Relaxed crystal structures

Bi2MoO6 (Fmm2), relaxed in HSE06:
{"group": "Fmm2", "cell": {"a": 5.571, "b": 16.263, "c": 5.723}, "sites": [["Mo", "4a", 0, 0, 0], ["Bi", "8c", 0, 0.3261, 0.0683], ["O", "8d", 0.244, 0, 0.1895], ["O", "8c", 0, 0.1095, 0.9176], ["O", "8b", 0.25, 0.25, 0.2497]]}

PbBiO2Br (Cmcm), relaxed in HSE06:
{"group": "Cmcm", "cell": {"a": 5.709, "b": 13.059, "c": 5.633}, "sites": [["Pb", "4c", 0, 0.3993, 0.25], ["Bi", "4c", 0, 0.0827, 0.25], ["Br", "4c", 0, 0.7453, 0.25], ["O", "8e", 0.2342, 0, 0]]}

Pb2BiNbO6 (R3), relaxed in HSE06:
{"group": "R3", "cell": {"a": 6, "c": 15.822}, "sites": [["Nb", "3a", 0, 0, 0.008], ["Bi", "3a", 0, 0, 0.5192], ["Pb", "3a", 0, 0, 0.2971], ["Pb", "3a", 0, 0, 0.8024], ["O", "9b", 0.8915, 0.7041, 0.9123], ["O", "9b", 0.1269, 0.3206, 0.0604]]}

PbBiO2I (Imma), relaxed in HSE06:
{"group": "Imma", "cell": {"a": 6.859, "b": 5.799, "c": 16.853}, "sites": [["Bi", "4e", 0, 0.25, 0.056], ["Pb", "4e", 0, 0.25, 0.4641], ["I", "4e", 0, 0.25, 0.6504], ["O", "8f", 0.1964, 0, 0]]}

PbBiO2I (Cmmm), relaxed in HSE06:
{"group": "Cmmm", "cell": {"a": 5.705, "b": 13.8, "c": 5.794}, "sites": [["Bi", "4i", 0, 0.173, 0], ["Pb", "4j", 0, 0.3432, 0.5], ["I", "2b", 0.5, 0, 0], ["I", "2d", 0, 0, 0.5], ["O", "8m", 0.25, 0.25, 0.2334]]}
